Relaxed structures from a DFT study of a Ge vacancy near the interface of pseudomorphic Si0.5Ge0.5 on Si(001)

They can include metastable forms and reference structures, such as a clean host or a free molecule. Learned potentials proposed many of the starting structures, and made any amorphous part.

A periodic cell (Ge119Si360), relaxed in HSE06:
479
Lattice="12.174 12.174 0 -12.174 12.174 0 0 0 33.1968" pbc="T T T"
Si -0.585 1.819 0.675
Ge -1.831 5.472 0.668
Ge 1.833 6.671 0.718
Si -6.712 7.969 0.688
Si 5.463 7.97 0.688
Ge -3.059 9.165 0.703
Ge 9.114 9.164 0.703
Ge 0.628 10.312 0.7
Si -7.907 11.574 0.728
Si 4.266 11.576 0.728
Ge -4.266 12.771 0.693
Ge 7.906 12.773 0.691
Si -0.583 13.992 0.677
Si -9.131 15.196 0.733
Si 3.041 15.196 0.735
Si -5.503 16.44 0.671
Si 6.669 16.442 0.672
Ge -1.83 17.645 0.668
Ge 1.83 18.843 0.717
Ge 0.626 22.484 0.702
Ge 6.072 6.112 2.05
Ge -1.18 3.628 2.1
Si 2.412 4.816 2.112
Ge -6.104 6.113 2.053
Ge -2.389 7.32 2.131
Si 1.227 8.498 2.126
Si -7.282 9.765 2.096
Si 4.891 9.767 2.095
Si -3.696 10.963 2.129
Si 8.476 10.964 2.125
Ge -12.15 12.195 2.113
Ge 0.027 12.195 2.114
Si -8.522 13.382 2.112
Si 3.649 13.382 2.114
Ge -4.925 14.629 2.11
Ge 7.244 14.629 2.11
Ge -1.177 15.802 2.101
Si 2.409 16.99 2.114
Ge -2.387 19.492 2.13
Si 1.227 20.669 2.126
Si 0.624 4.259 3.52
Ge 4.229 5.477 3.498
Ge -4.279 6.733 3.527
Si -0.539 7.883 3.52
Ge -9.117 9.149 3.51
Ge 3.055 9.156 3.51
Si -5.495 10.365 3.511
Si 6.678 10.368 3.509
Ge -1.855 11.556 3.51
Ge 10.314 11.556 3.508
Si -10.31 12.79 3.514
Si 1.863 12.791 3.52
Si -6.73 13.965 3.518
Si 5.438 13.966 3.52
Ge -3.046 15.217 3.525
Ge 9.121 15.218 3.522
Si 0.625 16.431 3.526
Ge 4.224 17.652 3.501
Ge -4.277 18.904 3.525
Si -0.537 20.051 3.521
Ge 1.222 2.429 4.942
Si 0.021 6.068 4.885
Si 3.646 7.31 4.898
Si -4.892 8.567 4.897
Si 7.283 8.567 4.888
Ge -1.182 9.702 4.913
Si -9.706 11.006 4.903
Si 2.464 11.009 4.911
Si -6.093 12.173 4.898
Si 6.073 12.173 4.9
Ge -7.309 15.795 4.941
Ge 4.852 15.795 4.944
Si 0.024 18.238 4.893
Si 3.646 19.48 4.906
Ge -1.183 21.873 4.905
Ge -3.685 4.876 4.965
Ge -2.445 13.385 4.994
Ge 9.715 13.385 4.992
Ge 1.221 14.603 4.951
Ge -3.674 17.051 4.967
Ge -1.785 5.483 6.344
Ge 1.842 6.666 6.308
Ge -6.698 7.902 6.296
Ge 5.475 7.912 6.284
Ge -3.059 9.093 6.328
Ge 0.642 10.426 6.344
Si -7.907 11.598 6.274
Si 4.263 11.601 6.284
Si -4.322 12.788 6.324
Si 7.838 12.79 6.328
Ge 1.843 18.832 6.319
Ge -3.058 21.259 6.318
Ge 0.644 22.595 6.33
Si -0.604 1.816 6.37
Si 3.038 3.059 6.36
Si -0.599 13.991 6.387
Si 3.033 15.231 6.376
Si -5.485 16.396 6.354
Si 6.674 16.397 6.352
Ge -1.778 17.654 6.358
Si -1.188 3.628 7.715
Si 2.468 4.856 7.736
Ge 1.201 8.525 7.741
Ge -7.318 9.781 7.702
Ge 4.85 9.779 7.705
Ge -3.628 10.992 7.732
Ge 8.537 10.979 7.716
Ge -8.516 13.391 7.738
Si -4.9 14.587 7.705
Si 7.243 14.591 7.708
Si -1.179 15.802 7.738
Ge -6.081 18.239 7.744
Ge 1.199 20.699 7.738
Si 0.001 0.039 7.776
Si -2.462 7.28 7.76
Si 0.003 12.217 7.8
Ge 3.651 13.39 7.757
Si 2.465 17.025 7.761
Ge 6.083 18.224 7.764
Si -2.454 19.458 7.767
Ge 0.63 4.24 9.138
Si 4.255 5.456 9.13
Si -4.25 6.692 9.139
Si 10.371 11.539 9.122
Si -10.361 12.8 9.146
Si -6.674 14.033 9.124
Ge -3.045 15.189 9.086
Ge 9.11 15.198 9.055
Si -4.251 18.875 9.135
Ge -0.655 7.905 9.181
Ge 3.034 9.15 9.187
Ge -9.138 9.15 9.174
Ge -5.478 10.373 9.166
Ge 6.695 10.365 9.162
Si -1.799 11.551 9.155
Si 1.814 12.795 9.179
Si 5.48 14.042 9.156
Ge 0.632 16.417 9.176
Si 4.249 17.616 9.166
Ge -0.648 20.088 9.194
Ge -3.649 4.863 10.528
Si 0.035 6.072 10.549
Si -9.776 11.003 10.516
Si 2.399 10.994 10.549
Ge 9.7 13.349 10.501
Si -7.305 15.823 10.482
Ge -3.657 17.047 10.525
Si 1.259 2.421 10.553
Ge 3.666 7.256 10.585
Ge -4.861 8.498 10.58
Ge 7.314 8.499 10.589
Si -1.262 9.751 10.561
Ge -6.076 12.248 10.589
Ge 6.104 12.238 10.585
Ge -2.447 13.358 10.57
Si 1.266 14.592 10.593
Si 4.84 15.816 10.555
Si 0.037 18.262 10.576
Ge 3.66 19.443 10.589
Si -1.265 21.944 10.563
Ge -0.627 1.819 11.906
Ge 0.583 10.348 11.949
Si -9.079 15.234 11.876
Ge 0.592 22.571 11.932
Ge -1.772 5.459 11.958
Si 1.816 6.618 11.956
Si -6.69 7.895 11.985
Si 5.487 7.87 11.992
Si -3.04 9.169 11.974
Si 9.129 9.2 11.982
Ge -7.988 11.615 11.95
Ge 4.212 11.605 11.963
Si -4.251 12.79 12.034
Si 7.936 12.799 12.011
Ge -0.575 13.974 11.989
Si 3.055 15.233 11.977
Ge -5.509 16.39 11.956
Ge 6.681 16.396 11.976
Ge -1.803 17.67 11.957
Si 1.821 18.833 11.982
Si 2.449 4.802 13.306
Ge 1.23 8.455 13.344
Ge -7.304 9.752 13.347
Si -8.562 13.476 13.319
Ge 1.206 20.694 13.346
Si -0.013 0.044 13.355
Si -1.207 3.611 13.35
Ge 6.033 6.047 13.437
Ge -2.462 7.311 13.371
Ge 4.896 9.73 13.352
Si -3.611 10.967 13.368
Si 8.586 11.012 13.379
Si -0.009 12.139 13.399
Si 3.661 13.442 13.366
Si -4.875 14.594 13.399
Si 7.372 14.599 13.399
Ge -1.23 15.827 13.425
Si 2.427 17.04 13.375
Ge 6.059 18.261 13.424
Ge -2.493 19.516 13.379
Ge 0.762 3.8 14.7
Ge -10.501 13.252 14.708
Si -2.987 3.068 14.766
Si 4.163 5.403 14.802
Si -4.256 6.659 14.8
Ge -0.574 7.786 14.815
Ge 3.072 9.062 14.801
Ge -9.172 9.245 14.805
Ge -5.448 10.386 14.778
Ge 6.753 10.397 14.776
Si -1.798 11.496 14.766
Si 10.404 11.608 14.768
Ge 1.839 12.789 14.752
Ge -6.758 14.013 14.787
Ge 5.501 14.037 14.784
Si -3.095 15.213 14.789
Si 0.627 16.454 14.769
Si 4.191 17.692 14.803
Si -4.284 18.821 14.8
Ge -0.641 20.139 14.813
Si -3.625 4.854 16.161
Ge 0.096 5.803 16.178
Si 3.644 7.22 16.199
Ge -4.858 8.496 16.194
Ge 7.315 8.495 16.195
Si -1.184 9.692 16.182
Ge 2.488 10.954 16.206
Ge -9.83 11.236 16.171
Si -6.119 12.188 16.198
Si 6.187 12.229 16.204
Ge -2.449 13.352 16.16
Ge 10.028 13.503 16.202
Ge 1.22 14.643 16.195
Si -7.61 15.742 16.222
Si 4.862 15.89 16.177
Si -3.763 16.99 16.178
Ge -0.032 18.243 16.198
Si 3.606 19.523 16.19
Si -1.223 21.992 16.193
Si -5.657 16.382 17.526
Si 6.711 16.452 17.526
Si -0.133 1.99 17.638
Si 2.606 2.897 17.63
Si -1.817 5.415 17.567
Si 1.846 6.636 17.588
Si -6.736 7.91 17.562
Si 5.447 7.881 17.562
Si -3.002 9.126 17.568
Si 0.609 10.338 17.566
Si -7.93 11.614 17.578
Si 4.357 11.592 17.571
Si -4.301 12.768 17.562
Si 8.057 12.841 17.551
Si -0.624 13.997 17.573
Si 3.083 15.242 17.569
Si -1.92 17.611 17.554
Si 1.82 18.889 17.58
Si -3.013 21.327 17.567
Si 0.581 22.592 17.575
Si -6.084 6.088 18.909
Si 6.06 6.059 18.917
Si -2.403 7.282 18.905
Si 1.213 8.496 18.909
Si 4.881 9.731 18.913
Si -7.333 9.75 18.907
Si -3.657 10.949 18.915
Si 8.545 10.981 18.918
Si -0.003 12.169 18.919
Si 3.681 13.403 18.918
Si -4.914 14.609 18.903
Si 7.331 14.628 18.902
Si -1.248 15.819 18.924
Si 2.442 17.056 18.927
Si -2.439 19.475 18.907
Si 1.211 20.733 18.908
Si 0.037 0.048 18.972
Si -1.166 3.646 18.968
Si 2.402 4.828 18.977
Si -8.57 13.399 18.968
Si -3.026 3.032 20.285
Si 4.256 5.451 20.297
Si -4.249 6.696 20.261
Si -0.602 7.905 20.289
Si 3.042 9.127 20.265
Si -5.491 10.343 20.266
Si 6.71 10.349 20.268
Si -1.835 11.571 20.278
Si 10.353 11.597 20.291
Si 1.836 12.784 20.263
Si -6.718 14.015 20.291
Si 5.506 14.007 20.273
Si -3.079 15.217 20.271
Si 0.599 16.438 20.265
Si 4.272 17.651 20.284
Si -4.272 18.864 20.262
Si -0.61 20.091 20.266
Si 3.034 21.311 20.287
Si 0.595 4.3 20.369
Si -10.333 12.747 20.368
Si -3.639 4.874 21.63
Si 3.645 7.3 21.632
Si -4.87 8.519 21.627
Si 7.307 8.519 21.628
Si -1.223 9.741 21.633
Si 2.433 10.954 21.627
Si -6.101 12.17 21.63
Si 6.093 12.172 21.631
Si -2.453 13.395 21.633
Si 1.216 14.61 21.622
Si 4.883 15.825 21.639
Si -3.659 17.048 21.634
Si 0.003 18.266 21.63
Si 3.656 19.479 21.636
Si -1.214 21.92 21.629
Si 1.215 2.436 21.675
Si -0.006 6.119 21.701
Si -9.731 10.927 21.698
Si 9.732 13.395 21.665
Si -7.303 15.825 21.671
Si -0.614 1.828 23.023
Si 3.042 3.045 23.026
Si -1.839 5.488 23.023
Si 1.836 6.713 23.025
Si -6.691 7.911 22.995
Si 5.477 7.913 22.988
Si -3.049 9.132 22.994
Si 0.605 10.352 22.991
Si -7.9 11.557 23.023
Si 4.26 11.565 22.986
Si -4.273 12.781 22.994
Si 7.906 12.777 23.01
Si -0.615 14.005 22.984
Si 3.044 15.216 22.986
Si -5.473 16.44 23.012
Si 6.708 16.435 22.995
Si -1.826 17.655 22.988
Si 1.828 18.868 22.995
Si -3.041 21.304 22.99
Si 0.597 22.507 23.021
Si 4.868 9.739 24.348
Si -0.006 12.18 24.349
Si 3.65 13.391 24.347
Si -1.217 15.829 24.35
Si -1.223 3.658 24.375
Si 2.436 4.877 24.374
Si -6.083 6.086 24.356
Si 6.087 6.094 24.361
Si -2.446 7.314 24.372
Si 1.217 8.539 24.369
Si -7.293 9.73 24.369
Si 8.52 10.949 24.36
Si -3.658 10.957 24.356
Si 12.168 12.169 24.372
Si -8.519 13.388 24.372
Si -4.868 14.607 24.361
Si 7.304 14.609 24.361
Si 2.437 17.04 24.351
Si -2.433 19.478 24.353
Si 1.213 20.683 24.369
Si 0.606 4.269 25.728
Si 4.265 5.482 25.726
Si -4.266 6.697 25.729
Si -0.612 7.921 25.723
Si 3.046 9.141 25.719
Si -5.474 10.343 25.726
Si 6.692 10.342 25.714
Si -1.83 11.568 25.714
Si 10.341 11.561 25.727
Si -10.35 12.783 25.724
Si 1.823 12.788 25.708
Si -6.692 14.001 25.724
Si 5.474 14 25.712
Si -3.039 15.216 25.716
Si 9.127 15.215 25.728
Si 0.608 16.438 25.712
Si 4.262 17.648 25.712
Si -4.258 18.871 25.717
Si -0.613 20.081 25.726
Si 3.044 21.301 25.717
Si 1.218 2.44 27.08
Si -3.655 4.867 27.085
Si -0.003 6.096 27.085
Si 3.649 7.31 27.076
Si -4.871 8.52 27.088
Si 7.303 8.52 27.077
Si -1.222 9.746 27.081
Si -9.738 10.955 27.075
Si 2.435 10.967 27.072
Si -6.086 12.172 27.079
Si 6.084 12.173 27.07
Si -2.433 13.392 27.079
Si 9.737 13.389 27.086
Si 1.218 14.614 27.071
Si -7.3 15.827 27.082
Si 4.87 15.824 27.075
Si -3.652 17.04 27.076
Si -0.002 18.257 27.082
Si 3.65 19.473 27.073
Si -1.221 21.91 27.084
Si -0.606 1.827 28.44
Si 3.046 3.047 28.439
Si -1.829 5.478 28.443
Si 1.826 6.704 28.441
Si -6.703 7.906 28.435
Si 5.475 7.908 28.433
Si -3.046 9.133 28.445
Si 9.124 9.131 28.442
Si 0.612 10.357 28.431
Si -7.914 11.565 28.435
Si 4.259 11.57 28.432
Si -4.263 12.782 28.437
Si 7.904 12.781 28.437
Si -0.603 14.001 28.435
Si 3.043 15.221 28.433
Si -5.475 16.43 28.442
Si 6.692 16.429 28.441
Si -1.828 17.647 28.44
Si 1.826 18.872 28.438
Si 0.611 22.525 28.434
Si -1.214 3.651 29.8
Si 2.44 4.876 29.797
Si 6.08 6.082 29.795
Si -2.444 7.303 29.8
Si 1.218 8.535 29.795
Si -7.308 9.734 29.786
Si 4.868 9.737 29.782
Si -3.655 10.962 29.802
Si 8.517 10.961 29.8
Si -12.162 12.177 29.797
Si 0.013 12.18 29.796
Si -8.524 13.392 29.795
Si 3.651 13.395 29.793
Si -4.874 14.601 29.804
Si 7.296 14.601 29.804
Si -1.214 15.822 29.799
Si 2.439 17.047 29.796
Si 6.078 18.254 29.797
Si -2.445 19.474 29.796
Si 1.218 20.703 29.794
Si -0.612 7.92 31.144
Si -5.491 10.349 31.149
Si 6.682 10.349 31.149
Si -1.817 11.574 31.146
Si 10.355 11.574 31.145
Si -0.614 20.092 31.141
Si 0.621 4.255 31.154
Si 4.26 5.48 31.169
Si -4.277 6.695 31.156
Si -9.126 9.133 31.155
Si 3.05 9.136 31.153
Si -10.337 12.78 31.169
Si 1.838 12.781 31.167
Si -6.709 14.001 31.164
Si 5.463 14.003 31.165
Si -3.042 15.209 31.155
Si 9.13 15.211 31.154
Si 0.62 16.427 31.153
Si 4.258 17.653 31.169
Si -4.276 18.869 31.156
Si 1.237 2.435 32.53
Si -3.691 4.854 32.501
Si 0.007 6.092 32.483
Si 3.668 7.32 32.518
Si -4.898 8.524 32.509
Si 7.276 8.524 32.508
Si -1.218 9.748 32.494
Si -9.7 10.958 32.527
Si 2.475 10.959 32.525
Si -6.119 12.164 32.512
Si 6.053 12.165 32.511
Si -2.405 13.394 32.517
Si 9.767 13.396 32.515
Si 1.238 14.609 32.53
Si -7.329 15.82 32.535
Si 4.843 15.822 32.537
Si -3.689 17.027 32.5
Si 0.005 18.264 32.481
Si 3.667 19.493 32.519
Si -1.219 21.92 32.493

A periodic cell (Ge119Si360, charge -1, net moment 1 μB), relaxed in HSE06:
479
Lattice="12.174 12.174 0 -12.174 12.174 0 0 0 33.1968" pbc="T T T"
Si -0.584 1.819 0.676
Ge -1.832 5.473 0.669
Ge 1.832 6.67 0.718
Si -6.712 7.969 0.689
Si 5.463 7.969 0.688
Ge -3.06 9.165 0.704
Ge 9.114 9.164 0.703
Ge 0.628 10.311 0.701
Si -7.907 11.573 0.728
Si 4.266 11.575 0.728
Ge -4.266 12.771 0.694
Ge 7.906 12.773 0.691
Si -0.583 13.992 0.677
Si -9.131 15.196 0.733
Si 3.042 15.196 0.735
Si -5.503 16.44 0.671
Si 6.669 16.442 0.673
Ge -1.831 17.645 0.668
Ge 1.831 18.844 0.717
Ge 0.627 22.485 0.702
Ge -1.18 3.629 2.101
Si 2.411 4.815 2.113
Ge -6.104 6.113 2.054
Ge 6.072 6.111 2.051
Ge -2.39 7.32 2.133
Si 1.226 8.498 2.127
Si -7.281 9.765 2.098
Si 4.891 9.767 2.096
Si -3.696 10.963 2.13
Si 8.476 10.965 2.126
Ge -12.15 12.196 2.114
Ge 0.026 12.195 2.114
Si -8.522 13.382 2.113
Si 3.649 13.382 2.115
Ge -4.925 14.629 2.111
Ge 7.244 14.629 2.111
Ge -1.177 15.803 2.102
Si 2.409 16.99 2.115
Ge -2.387 19.493 2.131
Si 1.228 20.67 2.127
Si 0.624 4.259 3.522
Ge 4.228 5.477 3.5
Ge -4.28 6.734 3.53
Si -0.539 7.882 3.523
Ge -9.116 9.15 3.512
Ge 3.055 9.154 3.511
Si -5.494 10.365 3.514
Si 6.678 10.368 3.509
Ge -1.855 11.555 3.512
Ge 10.314 11.557 3.51
Si -10.31 12.79 3.516
Si 1.863 12.79 3.521
Si -6.731 13.965 3.519
Si 5.438 13.966 3.521
Ge -3.046 15.218 3.527
Ge 9.121 15.219 3.524
Si 0.625 16.433 3.527
Ge 4.223 17.653 3.503
Ge -4.277 18.904 3.526
Si -0.537 20.053 3.522
Ge 1.222 2.429 4.945
Si 0.021 6.067 4.888
Si 3.645 7.309 4.9
Si -4.892 8.567 4.901
Si 7.283 8.567 4.889
Ge -1.183 9.701 4.916
Si -9.706 11.007 4.906
Si 2.464 11.007 4.912
Si -6.094 12.173 4.901
Si 6.073 12.172 4.901
Ge -7.311 15.794 4.943
Ge 4.852 15.795 4.946
Si 0.025 18.24 4.894
Si 3.647 19.482 4.909
Ge -1.182 21.875 4.907
Ge -3.684 4.876 4.968
Ge -2.446 13.385 4.996
Ge 9.716 13.386 4.993
Ge 1.221 14.603 4.951
Ge -3.674 17.052 4.969
Ge -1.784 5.482 6.349
Ge 1.842 6.664 6.311
Ge -6.699 7.905 6.302
Ge 5.474 7.911 6.285
Ge -3.059 9.092 6.334
Ge 0.643 10.422 6.347
Si -7.907 11.599 6.279
Si 4.262 11.599 6.285
Si -4.322 12.787 6.326
Si 7.838 12.791 6.329
Ge 1.843 18.837 6.322
Ge -3.057 21.26 6.32
Ge 0.644 22.597 6.335
Si -0.604 1.817 6.374
Si 3.038 3.058 6.365
Si -0.598 13.991 6.388
Si 3.032 15.232 6.377
Si -5.486 16.395 6.355
Si 6.674 16.398 6.355
Ge -1.777 17.656 6.359
Si -1.188 3.628 7.721
Si 2.466 4.854 7.742
Ge 1.2 8.52 7.748
Ge -7.32 9.783 7.71
Ge 4.847 9.777 7.706
Ge -3.63 10.991 7.737
Ge 8.538 10.982 7.717
Ge -8.516 13.392 7.744
Si -4.899 14.586 7.708
Si 7.244 14.592 7.71
Si -1.178 15.804 7.738
Ge -6.082 18.237 7.745
Ge 1.2 20.704 7.744
Si 0.003 0.042 7.782
Si -2.461 7.278 7.768
Si 0.004 12.215 7.8
Ge 3.65 13.389 7.756
Si 2.464 17.027 7.76
Ge 6.084 18.225 7.768
Si -2.452 19.461 7.768
Ge 0.63 4.237 9.147
Si 4.256 5.454 9.135
Si -4.25 6.691 9.146
Si 10.37 11.543 9.126
Si -6.672 14.034 9.13
Ge -3.043 15.189 9.085
Ge 9.109 15.198 9.06
Si -4.25 18.873 9.132
Ge -0.653 7.896 9.192
Ge 3.034 9.145 9.192
Ge -9.14 9.16 9.186
Ge -5.479 10.375 9.175
Ge 6.695 10.368 9.159
Si -1.796 11.547 9.155
Si -10.361 12.803 9.156
Si 1.815 12.793 9.18
Si 5.478 14.043 9.155
Ge 0.632 16.42 9.177
Si 4.245 17.62 9.166
Ge -0.648 20.094 9.198
Ge -3.647 4.861 10.536
Si -9.778 11.013 10.534
Ge 9.7 13.351 10.509
Si -7.304 15.823 10.489
Ge -3.654 17.047 10.524
Si 1.259 2.421 10.568
Si 0.036 6.063 10.566
Ge 3.664 7.249 10.592
Ge -4.861 8.498 10.587
Ge 7.314 8.499 10.581
Si -1.261 9.747 10.565
Si 2.397 10.99 10.551
Ge 6.1 12.238 10.584
Ge -6.078 12.251 10.598
Ge -2.442 13.356 10.566
Si 1.266 14.592 10.591
Si 4.835 15.818 10.55
Si 0.039 18.266 10.579
Ge 3.66 19.447 10.593
Si -1.262 21.951 10.569
Ge -0.63 1.819 11.918
Si -9.074 15.236 11.887
Ge -1.772 5.443 11.978
Si 1.822 6.603 11.974
Si -6.693 7.901 11.991
Si 5.492 7.872 11.986
Si -3.037 9.164 11.98
Si 9.125 9.2 11.975
Ge 0.584 10.34 11.955
Ge -7.99 11.632 11.971
Ge 4.209 11.604 11.963
Si -4.241 12.789 12.031
Si 7.929 12.798 12.011
Ge -0.572 13.972 11.988
Si 3.052 15.235 11.975
Ge -5.502 16.391 11.958
Ge 6.67 16.397 11.972
Ge -1.8 17.672 11.957
Si 1.821 18.841 11.987
Ge 0.586 22.587 11.952
Si 2.457 4.79 13.334
Si -8.563 13.491 13.349
Si -0.02 0.058 13.385
Si -1.208 3.597 13.38
Ge 6.046 6.057 13.432
Ge -2.46 7.304 13.379
Ge 1.225 8.444 13.351
Ge 4.891 9.726 13.35
Ge -7.307 9.76 13.355
Si -3.609 10.965 13.369
Si 8.574 11.004 13.373
Si -0.012 12.135 13.399
Si 3.652 13.442 13.364
Si -4.857 14.593 13.396
Si 7.354 14.602 13.394
Ge -1.22 15.827 13.422
Si 2.431 17.044 13.374
Ge 6.057 18.263 13.424
Ge -2.485 19.523 13.376
Ge 1.211 20.705 13.352
Ge 0.772 3.764 14.734
Ge -10.513 13.291 14.746
Si -3.016 3.05 14.768
Si 4.197 5.404 14.805
Si -4.258 6.656 14.803
Ge -0.57 7.762 14.83
Ge 3.07 9.056 14.802
Ge -9.176 9.268 14.819
Ge -5.445 10.389 14.782
Ge 6.741 10.394 14.775
Si -1.796 11.489 14.769
Si 10.371 11.608 14.769
Ge 1.833 12.786 14.752
Ge -6.73 14.031 14.79
Ge 5.487 14.035 14.784
Si -3.078 15.215 14.788
Si 0.634 16.457 14.769
Si 4.19 17.698 14.806
Si -4.27 18.826 14.798
Ge -0.637 20.146 14.815
Si -3.631 4.847 16.159
Ge 0.102 5.775 16.197
Si 3.649 7.216 16.197
Ge -4.858 8.495 16.194
Ge 7.316 8.495 16.196
Si -1.19 9.679 16.183
Ge 2.462 10.943 16.205
Ge -9.837 11.263 16.19
Si -6.113 12.194 16.197
Si 6.126 12.21 16.205
Ge -2.444 13.35 16.16
Ge 9.894 13.459 16.221
Ge 1.221 14.643 16.195
Si -7.47 15.79 16.244
Si 4.857 15.892 16.177
Si -3.699 17.011 16.177
Ge -0.006 18.254 16.197
Si 3.613 19.536 16.19
Si -1.228 21.997 16.191
Si -0.287 1.939 17.529
Si 2.772 2.949 17.525
Si 7.968 12.812 17.55
Si -5.56 16.413 17.525
Si 6.705 16.45 17.527
Si -1.824 5.393 17.574
Si 1.859 6.621 17.593
Si -6.733 7.916 17.565
Si 5.45 7.879 17.564
Si -3.005 9.118 17.571
Si 9.159 9.156 17.569
Si 0.594 10.326 17.569
Si -7.923 11.634 17.584
Si 4.317 11.578 17.574
Si -4.295 12.77 17.564
Si -0.621 13.996 17.575
Si 3.081 15.243 17.571
Si -1.879 17.625 17.557
Si 1.835 18.901 17.583
Si 0.566 22.607 17.582
Si -0.017 0.076 18.946
Si -1.195 3.591 18.941
Si 2.453 4.8 18.947
Si -6.086 6.09 18.908
Si -2.405 7.27 18.901
Si 1.214 8.484 18.905
Si 4.873 9.725 18.916
Si -7.331 9.761 18.903
Si -3.655 10.947 18.914
Si 8.526 10.976 18.923
Si -0.005 12.164 18.919
Si -8.541 13.45 18.94
Si 3.67 13.401 18.921
Si -4.893 14.615 18.908
Si 7.311 14.622 18.906
Si -1.237 15.821 18.926
Si 2.445 17.061 18.928
Si -6.095 18.238 18.923
Si -2.431 19.481 18.91
Si 1.21 20.745 18.905
Si 0.603 4.268 20.303
Si 4.263 5.458 20.295
Si -4.25 6.693 20.262
Si -0.602 7.893 20.283
Si -9.14 9.149 20.281
Si 3.038 9.119 20.267
Si -5.49 10.345 20.267
Si 6.7 10.342 20.274
Si -1.835 11.566 20.279
Si 10.344 11.587 20.292
Si -10.343 12.778 20.303
Si 1.83 12.782 20.267
Si -6.704 14.012 20.291
Si 5.492 14.008 20.278
Si -3.065 15.216 20.277
Si 9.133 15.209 20.286
Si 0.605 16.44 20.269
Si 4.272 17.655 20.285
Si -4.263 18.871 20.268
Si -0.606 20.098 20.269
Si -3.651 4.869 21.633
Si 3.654 7.299 21.636
Si -4.87 8.519 21.624
Si 7.307 8.519 21.637
Si -1.221 9.732 21.628
Si 2.432 10.951 21.627
Si -6.089 12.175 21.633
Si 6.088 12.171 21.633
Si -2.446 13.392 21.637
Si 1.215 14.61 21.626
Si 4.876 15.828 21.643
Si -3.654 17.048 21.636
Si 0.004 18.269 21.63
Si 3.653 19.488 21.631
Si -1.223 21.92 21.634
Si 1.216 2.435 21.651
Si 0.003 6.084 21.662
Si -9.74 10.961 21.659
Si 9.723 13.393 21.659
Si -7.295 15.826 21.664
Si -0.613 1.828 23.006
Si 3.042 3.044 23.008
Si -1.832 5.48 23.005
Si 1.831 6.7 23.007
Si -6.693 7.914 22.992
Si 5.478 7.914 22.995
Si -3.047 9.128 22.992
Si 0.604 10.347 22.99
Si -7.907 11.565 23.004
Si 4.258 11.563 22.988
Si -4.266 12.778 23
Si 7.903 12.777 23.01
Si -0.612 14.003 22.989
Si 3.041 15.218 22.991
Si -5.471 16.44 23.011
Si 6.701 16.439 23.001
Si -1.823 17.656 22.991
Si 1.829 18.873 22.993
Si -3.042 21.302 22.998
Si 0.602 22.52 23.003
Si -0.004 12.175 24.35
Si 3.649 13.391 24.349
Si -1.221 3.654 24.364
Si 2.437 4.872 24.364
Si -6.088 6.089 24.357
Si 6.088 6.092 24.363
Si -2.44 7.306 24.359
Si 1.216 8.527 24.358
Si -7.299 9.738 24.357
Si 4.869 9.74 24.353
Si -3.653 10.953 24.357
Si 8.518 10.951 24.362
Si 12.167 12.174 24.363
Si -8.52 13.392 24.362
Si -4.865 14.607 24.361
Si 7.301 14.609 24.361
Si -1.216 15.829 24.352
Si 2.435 17.044 24.352
Si -2.434 19.477 24.358
Si 1.214 20.695 24.358
Si 0.606 4.267 25.72
Si 4.262 5.479 25.721
Si -4.263 6.696 25.721
Si -0.612 7.917 25.718
Si -9.13 9.131 25.711
Si 3.043 9.135 25.714
Si -5.477 10.344 25.719
Si 6.692 10.344 25.718
Si -1.827 11.565 25.716
Si 10.343 11.564 25.723
Si -10.35 12.785 25.716
Si 1.823 12.786 25.709
Si -6.694 14 25.718
Si 5.473 14 25.713
Si -3.038 15.215 25.718
Si 9.128 15.215 25.722
Si 0.608 16.44 25.713
Si 4.259 17.651 25.714
Si -4.258 18.869 25.721
Si -0.61 20.086 25.721
Si 1.218 2.44 27.076
Si -3.655 4.867 27.08
Si -0.003 6.092 27.08
Si 3.648 7.307 27.073
Si -4.871 8.52 27.08
Si 7.303 8.52 27.079
Si -1.22 9.742 27.08
Si -9.739 10.958 27.07
Si 2.435 10.962 27.069
Si -6.087 12.172 27.074
Si 6.084 12.174 27.073
Si -2.432 13.39 27.079
Si 9.737 13.39 27.084
Si 1.218 14.614 27.071
Si -7.301 15.825 27.079
Si 4.868 15.825 27.075
Si -3.652 17.039 27.079
Si -0.002 18.262 27.08
Si 3.647 19.478 27.071
Si -1.221 21.913 27.082
Si -0.605 1.828 28.438
Si 3.045 3.047 28.436
Si -1.828 5.478 28.439
Si 1.825 6.702 28.438
Si -6.701 7.906 28.431
Si 5.474 7.907 28.432
Si -3.048 9.133 28.441
Si 9.125 9.132 28.441
Si 0.612 10.354 28.431
Si -7.915 11.565 28.431
Si 4.258 11.568 28.432
Si -4.264 12.782 28.435
Si 7.906 12.782 28.437
Si -0.603 14.001 28.435
Si 3.043 15.221 28.434
Si -5.477 16.429 28.441
Si 6.693 16.429 28.439
Si -1.827 17.65 28.44
Si 1.825 18.874 28.438
Si 0.612 22.527 28.432
Si -1.214 3.651 29.799
Si 2.439 4.875 29.796
Si 6.079 6.081 29.795
Si -2.445 7.303 29.797
Si 1.218 8.533 29.794
Si -7.307 9.734 29.783
Si 4.867 9.735 29.782
Si -3.655 10.961 29.799
Si 8.517 10.962 29.8
Si -12.161 12.178 29.796
Si 0.013 12.179 29.796
Si -8.524 13.391 29.793
Si 3.65 13.393 29.793
Si -4.874 14.6 29.803
Si 7.297 14.602 29.803
Si -1.214 15.823 29.799
Si 2.439 17.048 29.795
Si 6.078 18.255 29.794
Si -2.445 19.476 29.796
Si 1.218 20.706 29.794
Si -0.613 7.919 31.142
Si -5.491 10.349 31.148
Si 6.682 10.349 31.149
Si -1.818 11.574 31.145
Si 10.356 11.574 31.145
Si -0.614 20.093 31.142
Si 0.62 4.255 31.154
Si 4.259 5.479 31.168
Si -4.277 6.695 31.155
Si -9.125 9.134 31.154
Si 3.05 9.134 31.153
Si -10.336 12.78 31.168
Si 1.838 12.781 31.168
Si -6.709 14.001 31.164
Si 5.463 14.003 31.164
Si -3.042 15.209 31.155
Si 9.13 15.211 31.154
Si 0.62 16.428 31.154
Si 4.258 17.653 31.168
Si -4.277 18.869 31.156
Si 1.237 2.435 32.529
Si -3.691 4.854 32.501
Si 0.006 6.092 32.482
Si 3.668 7.319 32.518
Si -4.898 8.524 32.508
Si 7.276 8.524 32.508
Si -1.219 9.747 32.494
Si -9.7 10.958 32.526
Si 2.475 10.958 32.525
Si -6.119 12.164 32.512
Si 6.053 12.165 32.511
Si -2.405 13.394 32.517
Si 9.767 13.396 32.515
Si 1.237 14.609 32.53
Si -7.33 15.82 32.535
Si 4.843 15.822 32.537
Si -3.69 17.027 32.5
Si 0.005 18.265 32.481
Si 3.668 19.493 32.519
Si -1.219 21.921 32.493
